Relaxed structures: P63/mmc Mg(0001) on Fm-3m Rb2Se(110)

10 cells of Mg(0001) on 2 of Rb2Se(110), with [1-100] along [1-10]; the film is strained by +3.9% and +1.8% in the plane and −1.3% along its normal. The learned potential PET-MAD placed the film on the substrate, for up to three pairs of terminations. DFT then relaxed up to 6 Å on each side of the interface, with the rest of the substrate held and the rest of the film rigid, and the same atoms of each slab alone.

The interface (Mg50Rb28Se14), relaxed in r2SCAN+rVV10:
92
Lattice="5.6517 0 0 0 15.9854 0 0 0 44.8" pbc="T T F"
Rb 2.819 1.882 7.189
Rb 2.82 6.105 7.188
Rb 2.819 9.875 7.189
Rb 2.82 14.097 7.188
Se 5.64 7.99 7.396
Se 5.64 15.982 7.396
Se 2.818 3.995 9.945
Se 2.818 11.988 9.945
Rb 5.649 2.016 10.094
Rb 5.647 5.972 10.099
Rb 5.649 10.008 10.094
Rb 5.647 13.965 10.099
Se 0 0 12.874
Rb 2.826 1.998 12.874
Rb 2.826 5.994 12.874
Se 0 7.993 12.874
Rb 2.826 9.991 12.874
Rb 2.826 13.987 12.874
Rb 0 1.998 15.7
Se 2.826 3.996 15.7
Rb 0 5.994 15.7
Rb 0 9.991 15.7
Se 2.826 11.989 15.7
Rb 0 13.987 15.7
Se 0 0 18.526
Rb 2.826 1.998 18.526
Rb 2.826 5.994 18.526
Se 0 7.993 18.526
Rb 2.826 9.991 18.526
Rb 2.826 13.987 18.526
Se 2.818 3.921 21.296
Rb 5.645 5.924 21.282
Rb 5.645 10.074 21.277
Se 2.817 12.076 21.297
Rb 5.644 1.976 21.408
Rb 5.641 14.023 21.419
Se 0.004 8.001 23.9
Rb 2.815 1.991 24.14
Rb 2.826 6.022 24.063
Rb 2.827 9.976 24.057
Rb 2.817 14.015 24.14
Se 5.636 0.016 24.589
Mg 0.002 8.022 26.541
Mg 5.636 1.625 27.022
Mg 5.637 14.423 27.017
Mg 5.627 4.809 27.3
Mg 5.627 11.239 27.296
Mg 2.82 0.03 27.548
Mg 2.814 3.276 27.497
Mg 2.814 12.773 27.501
Mg 2.836 6.466 27.561
Mg 2.836 9.591 27.558
Mg 0.866 0.032 29.862
Mg 0.911 3.221 29.927
Mg 0.894 6.434 29.908
Mg 0.895 9.615 29.907
Mg 0.91 12.828 29.927
Mg 3.78 1.649 29.962
Mg 3.76 4.824 30
Mg 3.775 8.025 30.004
Mg 3.76 11.225 30.001
Mg 3.78 14.401 29.963
Mg 2.782 0.032 32.49
Mg 5.608 1.63 32.49
Mg 2.782 3.229 32.49
Mg 5.608 4.827 32.49
Mg 2.782 6.426 32.49
Mg 5.608 8.024 32.49
Mg 2.782 9.623 32.49
Mg 5.608 11.221 32.49
Mg 2.782 12.82 32.49
Mg 5.608 14.418 32.49
Mg 0.914 0.028 35.051
Mg 3.74 1.627 35.051
Mg 0.914 3.225 35.051
Mg 3.74 4.824 35.051
Mg 0.914 6.423 35.051
Mg 3.74 8.021 35.051
Mg 0.914 9.62 35.051
Mg 3.74 11.218 35.051
Mg 0.914 12.817 35.051
Mg 3.74 14.415 35.051
Mg 2.783 0.031 37.628
Mg 5.608 1.63 37.628
Mg 2.783 3.228 37.628
Mg 5.608 4.827 37.628
Mg 2.783 6.425 37.628
Mg 5.608 8.024 37.628
Mg 2.783 9.622 37.628
Mg 5.608 11.221 37.628
Mg 2.783 12.819 37.628
Mg 5.608 14.418 37.628

The strained slab of P63/mmc Mg(0001) alone (Mg50), relaxed in r2SCAN+rVV10:
50
Lattice="5.6517 0 0 0 15.9854 0 0 0 24" pbc="T T F"
Mg 2.777 0.032 6.864
Mg 5.605 1.629 6.866
Mg 2.779 3.226 6.865
Mg 5.604 4.824 6.87
Mg 2.776 6.423 6.868
Mg 5.603 8.022 6.865
Mg 2.778 9.623 6.865
Mg 5.604 11.221 6.865
Mg 2.776 12.821 6.867
Mg 5.603 14.417 6.866
Mg 0.921 0.029 9.44
Mg 3.747 1.628 9.441
Mg 0.92 3.227 9.441
Mg 3.742 4.821 9.44
Mg 0.913 6.424 9.442
Mg 3.743 8.022 9.44
Mg 0.917 9.62 9.441
Mg 3.743 11.22 9.44
Mg 0.919 12.817 9.442
Mg 3.746 14.416 9.441
Mg 2.777 0.029 11.997
Mg 5.603 1.628 11.997
Mg 2.777 3.227 11.997
Mg 5.603 4.825 11.997
Mg 2.777 6.424 11.997
Mg 5.603 8.022 11.997
Mg 2.777 9.621 11.997
Mg 5.603 11.219 11.997
Mg 2.777 12.818 11.997
Mg 5.603 14.416 11.997
Mg 0.909 0.026 14.559
Mg 3.735 1.625 14.559
Mg 0.909 3.223 14.559
Mg 3.735 4.822 14.559
Mg 0.909 6.42 14.559
Mg 3.735 8.019 14.559
Mg 0.909 9.617 14.559
Mg 3.735 11.216 14.559
Mg 0.909 12.814 14.559
Mg 3.735 14.413 14.559
Mg 2.777 0.029 17.136
Mg 5.603 1.628 17.136
Mg 2.777 3.226 17.136
Mg 5.603 4.825 17.136
Mg 2.777 6.423 17.136
Mg 5.603 8.022 17.136
Mg 2.777 9.62 17.136
Mg 5.603 11.219 17.136
Mg 2.777 12.817 17.136
Mg 5.603 14.416 17.136
